Relaxed point defects in Sr2AlBiO6 (Fm-3m)

Each is one defect in a periodic cell, named by the atoms that it adds and removes. Nearby atoms may have rearranged, and its site needn't be the most stable one. Unless it was free, the lattice is the bulk crystal's, which may come from another functional.

One O vacancy (Al8Bi8O47Sr16), relaxed in r2SCAN:
79
Lattice="7.9443 0 -7.9443 -7.9443 -7.9443 0 0 7.9443 -7.9443" pbc="T T T"
O 0.324 0 -14.054
O 3.98 4.002 -13.974
Sr 5.902 5.919 -13.863
Sr 2.008 2.073 -13.816
O -2.029 0 -12.142
O 0.019 -2.065 -11.932
Bi 0.012 0 -11.949
Al 3.965 0 -11.885
O 3.98 1.915 -11.887
O 0.019 2.065 -11.932
O 1.908 3.972 -11.916
Bi 3.985 3.972 -11.916
O 6.048 3.972 -11.916
Al 7.929 3.972 -11.916
O 3.98 6.03 -11.946
O 2.058 0 -11.78
O -3.914 0 -10.128
O 0.019 -3.988 -10.009
O 3.953 0 -9.983
Sr 5.902 2.026 -9.97
O 0.019 3.988 -10.009
Sr 2.008 5.872 -10.017
Sr 1.941 -1.973 -9.918
Sr -2.053 -1.928 -9.872
O -0.14 0 -9.864
Sr -2.053 1.928 -9.872
Sr 1.941 1.973 -9.918
O 3.98 3.942 -9.859
O 0.324 -6.11 -7.944
O -2.029 -4.197 -7.944
Bi 0.012 -4.004 -7.944
Al 3.965 -3.94 -7.944
O 2.058 -3.836 -7.944
O -3.914 -2.184 -7.944
O 3.953 -2.039 -7.944
O -0.14 -1.92 -7.944
Bi -4.17 0 -7.944
O -2.054 0 -7.944
Al -0.113 0 -7.944
O 1.83 0 -7.944
Bi 3.927 0 -7.944
O 6.051 0 -7.944
Al 7.837 0 -7.944
O -0.14 1.92 -7.944
O 3.953 2.039 -7.944
O -3.914 2.184 -7.944
O 2.058 3.836 -7.944
Al 3.965 3.94 -7.944
Bi 0.012 4.004 -7.944
O -2.029 4.197 -7.944
O 0.324 6.11 -7.944
O -3.964 -4.002 -6.03
Sr 1.941 -1.973 -5.971
Sr -2.053 -1.928 -6.016
O -0.14 0 -6.025
Sr -2.053 1.928 -6.016
Sr 1.941 1.973 -5.971
Sr -2.042 -5.919 -5.919
O 0.019 -3.988 -5.879
Sr -5.936 -2.073 -5.872
O 3.953 0 -5.905
O 0.019 3.988 -5.879
O -3.914 0 -5.76
O 2.058 0 -4.108
O -3.964 -6.03 -4.002
O -6.036 -3.972 -3.972
Bi -3.959 -3.972 -3.972
O -1.896 -3.972 -3.972
Al -0.015 -3.972 -3.972
O 0.019 -2.065 -3.957
Al 3.965 0 -4.004
O 0.019 2.065 -3.957
O -3.964 -1.915 -3.942
Bi 0.012 0 -3.94
O -2.029 0 -3.747
Sr -5.936 -5.872 -2.073
Sr -2.042 -2.026 -2.026
O -3.964 -3.942 -1.915
O 0.324 0 -1.835
